Relaxed structures: amorphous Ge30S45Te20Se5

A learned potential made each cell by melting and quenching, and DFT then relaxed it at 0 K.

A cell of the glass, with its volume free (30 Ge, 45 S, 5 Se and 20 Te atoms), relaxed in r2SCAN+rVV10:
100
Lattice="14.5653 0 0 0 14.5653 0 0 0 14.5653" pbc="T T T"
Ge 6.555 1.663 0.085
S 3.551 10.047 0.238
S 8.802 13.337 0.806
Ge 7.664 11.489 1.049
Te 2.324 3.779 1.132
Se 11.91 6.867 1.058
S 8.381 2.216 1.319
Te 12.912 3.219 1.304
S 6.061 7.852 1.454
Te 1.706 0.684 1.589
S 5.433 0.629 1.747
S 9.002 9.727 2.013
S 2.433 12.838 2.022
Te 1.47 6.259 2.109
Ge 13.531 5.558 2.217
S 6.184 11.419 2.726
Ge 6.851 9.295 2.905
Ge 9.533 13.484 2.947
Ge 7.113 1.411 2.973
Se 11.66 14.529 3.055
S 12.096 10.785 3.154
Te 0.396 9.277 3.502
Ge 9.956 11.139 3.565
Te 3.031 9.579 3.887
Ge 2.134 1.474 4.072
Se 10.024 7.098 4.161
Ge 12.708 12.715 4.176
S 3.025 3.524 4.347
S 0.355 12.819 4.264
S 8.071 14.423 4.279
S 6.607 3.009 4.411
S 13.372 5.518 4.569
S 0.027 1.712 4.872
S 6.599 8.386 4.876
S 3.764 0.352 5.163
Ge 4.669 2.413 5.386
Ge 0.119 7.391 5.386
Ge 8.747 8.483 5.593
S 9.275 10.671 5.6
Ge 11.525 6.238 5.814
Te 3.062 11.12 6.273
S 12.29 12.608 6.376
Te 2.343 6.724 6.543
Ge 14.525 12.579 6.454
S 10.444 4.579 6.814
Ge 7.038 12.732 6.924
Ge 14.455 1.464 7.093
S 0.874 10.627 7.102
Se 8.424 1.473 7.217
Te 12.794 8.033 7.158
S 12.23 1.506 7.348
S 4.945 3.149 7.451
S 8.85 7.732 7.651
S 0.829 14.11 7.805
S 6.73 10.634 8.014
Te 9.255 13.79 8.106
Ge 11.924 3.553 8.226
Te 14.155 4.877 8.259
Ge 6.358 1.605 8.378
S 0.89 2.844 8.521
S 10.545 10.742 8.65
Te 5.278 13.878 8.683
Ge 8.549 9.716 8.752
Te 1.884 7.943 9.093
Te 4.446 6.979 9.232
S 10.845 2.94 10.113
Te 2.446 11.658 10.111
S 6.954 2.768 10.215
S 9.523 6.242 10.411
S 13.421 11.42 10.529
Te 3.26 1.561 10.736
Te 3.545 4.89 10.765
S 7.877 9.285 10.817
Ge 11.216 11.008 10.789
S 4.39 10.75 11.153
Ge 10.764 4.716 11.445
Ge 2.434 13.833 11.573
Ge 9.451 8.041 11.746
Te 10.084 13.132 11.69
Ge 5.63 1.928 11.773
S 11.412 9.075 11.94
S 0.327 14.48 12.034
S 1.866 8.097 12.095
S 12.718 5.468 12.237
Ge 13.878 12.546 12.449
S 5.366 7.818 12.571
Ge 3.623 9.302 12.675
S 6.782 0.313 12.888
Ge 2.942 6.108 13.097
Te 1.117 4.081 13.259
S 9.887 4.098 13.414
S 3.629 13.477 13.414
Se 5.556 3.511 13.567
S 7.055 10.797 13.644
S 0.539 11.151 13.72
S 8.725 7.475 13.811
Te 11.77 12.892 13.879
Ge 6.807 8.581 14.02
Ge 11.817 4.901 14.227
Ge 2.446 11.992 14.543

A cell of the glass, with its volume free (30 Ge, 45 S, 5 Se and 20 Te atoms), relaxed in r2SCAN+rVV10:
100
Lattice="14.5029 0 0 0 14.5029 0 0 0 14.5029" pbc="T T T"
S 8.991 9.763 0.174
Te 1.652 13.953 0.176
Ge 9.428 6.168 0.262
S 11.311 7.405 0.314
Ge 10.727 14.451 0.332
Te 5.806 0.144 0.367
Ge 12.358 5.445 0.717
S 1.726 6.501 0.661
S 10.454 4.223 0.785
S 9.005 1.071 1.088
Ge 7.289 8.681 1.132
Ge 1.673 8.611 1.382
Se 1.541 2.898 1.616
Ge 3.926 2.846 1.709
S 11.214 12.693 1.673
S 7.88 6.627 1.807
S 4.736 4.876 2.145
Ge 1.085 5.126 2.296
S 14.332 9.401 2.44
Ge 10.31 2.279 2.593
S 13.363 5.218 2.683
S 6.37 9.58 2.896
S 3.138 9.194 2.97
Se 4.781 1.3 3.277
S 1.901 12.473 3.305
S 13.745 0.597 3.437
Te 7.173 13.252 3.424
Ge 12.036 13.655 3.497
S 8.393 3.089 3.612
Te 10.343 9.784 3.686
Ge 1.384 10.317 3.76
Ge 7.922 10.814 4.014
S 10.49 6.215 4.196
Ge 4.017 5.047 4.267
S 1.821 5.746 4.287
S 10.195 0.004 4.498
Ge 0.303 13.423 4.524
S 13.041 12.049 4.644
Ge 8.674 7.628 4.705
Ge 9.564 4.38 4.95
Te 5.192 12.353 5.144
Te 4.168 2.713 5.398
Te 5.233 6.943 5.465
S 0.29 2.946 5.592
S 11.475 3.374 5.574
S 12.905 7.945 5.71
S 1.316 10.344 6.011
Ge 10.885 1.339 6.172
Ge 11.153 9.287 6.201
Te 7.051 10.664 6.486
S 1.217 13.992 6.477
S 8.176 4.97 6.629
Ge 14.47 1.275 7.01
Ge 14.036 9.361 6.987
Ge 3.063 7.147 7.1
Se 9.29 8.352 7.165
S 12.419 0.307 7.371
Se 8.643 1.376 7.351
Ge 1.099 3.991 7.451
S 13.928 5.458 7.595
S 12.281 10.662 7.568
S 3.13 4.741 7.684
Ge 8.904 3.677 8.245
S 0.868 2.208 8.812
S 11.021 3.733 8.912
Te 5.003 7.697 8.937
S 0.515 8.756 8.893
Te 5.366 11.942 9.056
Te 9.753 12.567 9.324
Ge 14.233 6.715 9.387
Ge 9.098 0.495 9.689
Te 14.401 12.693 9.692
S 7.423 4.211 9.788
Ge 7.6 11.477 10.335
Ge 10.795 2.117 10.443
Te 4.109 9.847 10.365
S 12.34 6.715 10.58
Te 2.373 13.566 10.57
S 12.818 1.317 10.72
Te 8.33 8.992 10.676
S 7.263 0.846 10.924
S 1.15 6.101 11.003
Ge 7.858 2.94 11.607
S 13.462 12.394 11.859
Te 1.536 0.968 12.311
S 9.97 2.931 12.31
Ge 13.85 6.595 12.259
Ge 12.462 14.35 12.367
S 7.189 12.014 12.494
S 8.411 6.103 12.793
S 10.361 13.62 12.802
Ge 7.54 9.86 12.95
Te 13.813 9.034 13.204
Te 6.72 4.39 13.459
S 13.552 4.735 13.487
Te 1.943 9.626 13.491
S 5.835 8.768 13.924
Te 3.975 12.713 14.076
S 4.693 2.194 14.161
Se 12.806 1.045 14.41

A cell of the glass, with its volume free (30 Ge, 45 S, 5 Se and 20 Te atoms), relaxed in r2SCAN+rVV10:
100
Lattice="14.5302 0 0 0 14.5302 0 0 0 14.5302" pbc="T T T"
S 3.082 11.1 0.005
Te 2.187 1.476 0.414
Ge 13.081 11.935 0.354
Ge 4.921 12.278 0.369
S 0.395 13.227 0.709
Ge 3.905 3.35 0.977
S 5.79 6.388 1.123
S 4.686 14.364 1.158
S 8.48 8.36 1.362
Ge 3.291 7.11 1.533
Se 8.366 13.94 1.455
Ge 1.757 11.79 1.708
S 6.012 10.981 1.806
Se 14.462 6.708 1.851
Ge 13.825 9.064 1.862
S 5.821 2.855 2.107
S 2.913 4.911 2.183
Te 12.386 0.729 2.271
Te 11.909 12.256 2.644
Ge 7.142 7.228 2.745
Te 11.535 9.357 2.828
S 1.02 10.062 2.893
Ge 7.28 12.434 2.899
Ge 4.256 14.032 3.315
Te 9.991 1.134 3.492
S 2.708 12.49 3.629
Se 7.969 5.24 3.779
S 5.921 8.516 4.138
S 8.741 11.224 4.104
Ge 5.113 2.754 4.23
Ge 14.391 6.319 4.172
S 3.42 1.294 4.343
S 0.72 4.28 4.504
S 6.118 13.54 4.457
S 11.78 3.604 4.698
Ge 7.609 9.591 5.14
S 12.31 6.924 5.198
S 4.26 4.55 5.293
S 9.326 8.194 5.254
S 0.977 7.857 5.379
Te 7.165 2.35 5.808
Ge 13.722 3.276 5.779
Te 10.067 14.291 5.822
Ge 8.315 6.295 5.864
S 14.141 1.156 6.166
S 12.945 10.358 6.341
Ge 11.603 5.03 6.372
Ge 13.663 8.272 6.542
Ge 5.782 4.254 6.917
S 6.576 6.355 7.242
S 6.862 10.015 7.214
S 9.662 5.274 7.352
S 2.326 2.731 7.618
S 13.263 4.417 7.69
Te 5.071 14.367 7.707
Te 10.224 1.612 7.918
S 1.816 10.413 8.118
S 9.973 11.922 8.093
Ge 0.658 1.333 8.171
Ge 11.642 10.445 8.185
S 1.256 13.717 8.351
S 10.385 8.626 8.489
Ge 8.685 10.114 8.509
Se 13.855 7.572 8.78
S 5.433 3.711 9.096
Te 7.009 13.644 9.425
Ge 3.197 14.012 9.43
Ge 0.142 9.724 9.454
Ge 3.338 3.032 9.573
Te 11.864 0.299 9.66
S 4.467 8.796 9.717
S 12.95 11.064 9.875
Ge 2.933 10.398 10.067
Te 13.929 1.965 10.365
S 2.333 4.773 10.557
Se 7.914 10.35 10.73
S 6.971 6.663 10.77
S 3.219 1.227 10.902
S 3.583 12.345 10.912
Te 7.54 1.401 10.989
Ge 6.21 8.73 11.118
S 1.249 9.65 11.36
Te 11.173 3.807 11.968
Ge 10.564 11.758 12.046
Te 10.597 7.769 12.056
Te 9.463 0.012 12.398
Ge 8.365 6.508 12.53
Ge 2.554 4.726 12.814
S 5.995 12.672 13.001
S 12.387 12.893 13.008
Te 8.73 4.037 13.26
Te 12.245 5.944 13.297
S 5.763 9.171 13.266
S 4.588 3.976 13.443
Te 2.412 7.185 13.525
Te 0.554 3.42 13.892
S 9.321 11.017 13.892
Ge 8.071 12.848 13.896
Ge 7.088 7.674 14.265
S 13.771 9.848 14.294

A cell of the glass, with its volume free (30 Ge, 45 S, 5 Se and 20 Te atoms), relaxed in r2SCAN+rVV10:
100
Lattice="14.276 0 0 0 14.276 0 0 0 14.276" pbc="T T T"
Te 10.219 2.099 0.182
Ge 9.347 12.989 0.155
S 5.549 0.597 0.286
S 5.235 4.326 0.351
S 8.987 4.966 0.447
Te 2.156 1.078 0.527
S 11.188 14.183 0.468
Te 14.009 2.27 0.912
Ge 0.953 4.504 1.527
Ge 7.107 4.528 1.555
Ge 7.826 7.91 1.815
S 7.906 13.348 1.848
Se 10.199 7.862 2.086
Ge 2.089 11.392 2.09
Ge 9.643 10.163 2.245
S 4.036 10.393 2.512
Ge 9.503 2.432 2.667
S 7.271 2.709 2.827
Se 14.085 6.141 2.848
S 7.465 9.89 2.769
S 2.677 4.095 2.912
S 6.686 6.309 2.857
Te 2.06 13.916 2.991
S 10.367 4.388 3.421
S 0.851 10.094 3.494
S 10.699 11.548 3.647
Ge 9.17 13.207 3.645
S 3.468 7.261 3.846
S 10.335 0.83 4.005
Ge 1.793 5.79 4.076
Ge 2.872 9.364 4.136
Te 4.734 13.722 4.101
Te 13.712 2.411 4.62
Ge 11.606 3.797 5.156
Te 7.407 12.76 5.529
S 6.319 8.289 5.941
Te 3.223 1.973 6.026
S 8.64 5.64 6.029
S 12.541 5.619 6.09
Te 13.057 9.498 6.179
S 3.232 10.259 6.188
S 7.477 2.048 6.33
S 1.764 5.454 6.275
Ge 14.216 4.173 6.439
Te 1.116 13.64 6.38
Ge 3.841 13.716 6.749
Ge 8.815 0.279 6.973
Te 11.416 13.632 7.041
S 10.777 2.914 7.057
Ge 8.711 3.687 7.151
S 5.517 4.947 7.204
Ge 7.04 6.6 7.206
Ge 4.722 9.017 7.3
Te 9.552 10.548 7.712
Te 13.891 11.728 7.746
Ge 2.074 2.578 8.285
S 14.13 2.986 8.343
Te 11.581 8.666 8.315
S 3.404 7.587 8.428
S 5.626 10.513 8.727
S 5.477 2.053 9.044
Ge 4.304 5.575 8.95
Ge 7.641 9.563 9.132
S 8.342 14.089 9.147
S 7.617 7.324 9.248
S 8.544 4.115 9.36
S 2.435 4.501 9.407
Ge 10.562 13.976 9.522
S 2.301 0.694 9.578
Ge 0.244 8.384 9.682
Ge 6.578 3.555 10.258
Te 10.982 2.107 10.466
Ge 4.204 1.123 10.621
S 5.462 5.399 10.861
S 0.149 6.506 10.935
Te 13.937 13.427 10.903
Se 1.013 10.241 11.024
Te 11.501 12.175 11.149
S 8.228 10.2 11.235
S 4.907 13.337 11.185
Te 4.422 9.024 11.44
Te 13.311 1.633 11.867
Te 10.764 6.626 12.029
S 7.362 2.575 12.115
S 3.634 2.555 12.222
S 8.372 13.634 12.519
Ge 8.282 5.898 12.681
Ge 6.547 9.793 12.67
Ge 6.209 13.38 13.004
Ge 14.24 6.489 13.151
Ge 1.426 9.586 13.263
Ge 5.531 2.513 13.387
S 3.295 8.377 13.483
Se 12.273 5.251 13.613
S 1.745 5.339 13.883
S 6.973 7.898 13.963
S 5.973 11.439 14.106
S 13.998 8.474 14.155
Se 9.998 10.733 14.259
S 1.427 11.62 14.265

A cell of the glass, with its volume free (30 Ge, 45 S, 5 Se and 20 Te atoms), relaxed in r2SCAN+rVV10:
100
Lattice="14.4634 0 0 0 14.4634 0 0 0 14.4634" pbc="T T T"
Ge 13.051 5.086 0.172
Ge 1.888 3.251 0.319
Te 10.966 12.726 0.459
S 3.938 3.972 0.786
Te 10.916 2.094 1.007
Ge 3.715 6.165 0.977
Ge 5.567 8.999 0.979
S 7.339 3.559 1.12
S 5.851 6.792 1.097
S 4.189 12.859 1.151
Se 1.896 1.116 1.332
S 0.224 4.217 1.46
Te 10.843 4.811 1.495
Te 8.181 14.27 1.601
Ge 13.259 8.281 1.749
S 0.413 9.838 1.793
S 3.74 9.8 1.946
S 7.403 9.806 1.931
S 11.302 9.287 2.139
Te 12.804 13.514 2.498
Ge 5.704 13.784 2.492
Ge 7.431 2.048 2.703
S 2.612 6.513 2.883
S 5.345 1.398 3.288
Ge 3.538 8.408 3.628
S 13.317 7.082 3.652
S 1.629 12.281 3.837
Ge 7.281 8.812 3.936
Ge 0.592 10.309 3.965
S 5.581 12.138 4.018
S 8.632 7.035 4.225
Ge 11.912 8.769 4.239
S 8.653 2.895 4.363
Te 12.51 3.093 4.386
Te 11.076 13.487 4.567
S 5.369 8.111 4.877
Ge 10.344 1.51 4.976
S 2 8.999 5.138
S 8.43 10.234 5.247
S 13.187 10.36 5.206
S 3.29 0.303 5.506
Ge 9.794 8.476 5.489
Te 1.835 4.129 5.558
Ge 4.964 13.308 5.823
Ge 2.099 12.902 5.951
Te 0.034 2.212 6.132
Te 11.592 5.236 6.108
S 7.05 13.868 6.353
S 5.96 2.903 6.746
Se 14.444 13.349 6.891
Te 0.85 6.355 6.994
S 3.75 11.834 7.037
Ge 7.326 1.279 7.501
S 8.213 5.436 7.473
Te 9.927 1.4 7.558
S 10.388 8.131 7.606
S 11.735 11.712 8.156
Ge 6.447 4.409 8.326
Te 11.969 4.205 8.498
S 4.572 5.599 8.496
Te 0.899 9.73 8.644
Ge 8.653 7.224 8.75
Se 6.803 8.702 8.701
Ge 13.907 11.846 8.653
Te 0.077 5.275 9.296
S 8.552 11.951 9.321
Se 4.17 1.05 9.694
Ge 6.525 1.413 9.774
Ge 5.355 7.219 9.819
Ge 10.666 11.92 10.134
S 13.96 1.83 10.187
S 7.035 3.526 10.294
S 3.644 8.477 10.497
Te 12.243 7.922 10.708
S 0.014 12.635 10.655
S 9.402 6.814 10.769
S 5.308 12.232 10.895
Se 10.933 14.179 10.919
Ge 7.48 12.67 11.146
Te 0.262 9.02 11.222
Ge 13.238 14.393 11.183
S 7.732 0.435 11.358
Ge 4.363 14.149 11.602
Ge 11.039 10.004 11.719
S 5.965 6.444 11.852
Te 8.684 9.054 12.213
Ge 14.203 2.508 12.294
Ge 4.39 7.881 12.517
S 1.817 3.253 12.571
S 12.77 4.217 12.579
S 2.444 13.576 12.576
S 13.693 0.576 13.293
S 5.161 0.962 13.302
S 5.305 9.743 13.374
Te 8.327 11.732 13.393
Te 12.671 10.964 13.522
S 2.66 7.124 13.714
Ge 8.476 2.065 14.173
S 13.453 7.276 14.239
Ge 3.42 0.05 14.356

A cell of the glass, with its volume free (30 Ge, 45 S, 5 Se and 20 Te atoms), relaxed in r2SCAN+rVV10:
100
Lattice="14.4781 0 0 0 14.4781 0 0 0 14.4781" pbc="T T T"
S 12.558 12.556 0.231
S 12.765 8.857 0.444
Te 9.374 11.02 0.547
S 13.641 1.065 0.707
Te 5.279 10.667 0.671
S 7.162 7.503 0.977
S 3.131 1.677 1.338
S 12.457 4.719 1.304
Ge 13.299 10.795 1.435
Ge 1.912 3.544 1.748
S 8.96 4.28 1.706
S 1.018 11.085 1.74
Te 5.512 4.155 1.833
Ge 1.773 8.988 1.835
S 8.446 12.813 1.84
Ge 13.174 2.734 2.074
Ge 8.409 8.996 2.074
Ge 7.477 5.788 2.394
S 10.304 7.931 2.609
Ge 6.634 11.7 2.641
Te 3.115 5.69 2.693
Ge 10.869 4.325 2.829
Te 4.04 9.012 3.026
S 11.389 2.201 3.302
S 0.451 3.071 3.381
Te 0.477 7.29 3.391
Te 12.062 10.902 3.689
S 7.485 1.537 3.846
S 7.482 9.971 3.836
S 5.43 13.004 3.98
Ge 5.687 2.797 4.119
Te 12.791 13.524 4.115
S 3.697 1.829 4.354
S 7.583 6.401 4.525
Ge 9.731 7.088 4.609
S 11.101 5.344 4.807
Te 0.865 13.629 5.043
Ge 7.019 14.205 5.131
Te 9.187 12.995 5.552
Te 3.108 10.365 5.658
Te 0.881 8.668 5.794
S 5.602 4.024 6
Ge 3.526 3.171 6.157
Se 9.991 8.812 6.185
Se 1.936 4.918 6.255
S 13.452 2.522 6.435
Se 5.848 0.285 7.139
S 8.96 2.575 7.096
Ge 0.856 3.202 7.486
S 2.637 1.846 7.722
Te 0.333 13.233 7.682
S 9.19 5.75 7.871
Te 13.02 6.54 7.985
Ge 10.622 7.442 8.043
Te 6.731 10.562 7.962
Te 2.246 11.256 8.19
S 10.765 11.727 8.199
Ge 8.549 12.573 8.156
Ge 7.366 1.677 8.357
Ge 12.5 2.905 8.426
Ge 10.164 3.846 8.546
S 11.824 0.888 9.147
S 13.411 10.139 9.261
S 6.205 3.288 9.448
S 14.407 3.546 9.48
Te 5.676 7.626 9.504
Te 2.095 8.054 9.535
S 8.42 0.371 9.821
Ge 11.269 10.341 9.817
Ge 14.02 8.073 9.871
S 10.09 8.444 9.938
Ge 6.117 10.013 10.388
S 4.796 0.271 10.455
Te 2.402 5.526 10.721
S 9.805 3.818 10.774
Ge 12.177 0.84 11.344
Ge 5.683 2.167 11.315
S 13.561 13.567 11.291
Ge 9.011 1.818 11.408
S 4.453 11.222 11.467
Te 4.864 6.277 11.757
S 13.293 7.359 11.879
S 7.587 9.43 12.018
S 10.997 10.972 11.981
Ge 5.344 13.23 11.972
S 12.947 2.806 12.108
S 7.548 12.979 12.171
S 0.357 10.755 12.471
S 10.382 0.508 12.608
S 1.479 0.71 12.551
S 4.136 3.16 12.579
Ge 12.924 11.894 12.615
S 7.325 2.157 12.824
Ge 14.305 8.76 13.297
Ge 7.219 11.129 13.403
Ge 0.086 2.17 13.489
Ge 3.332 1.318 13.608
S 4.571 13.96 13.953
Se 1.01 4.253 14.133
Se 1.881 7.934 14.156
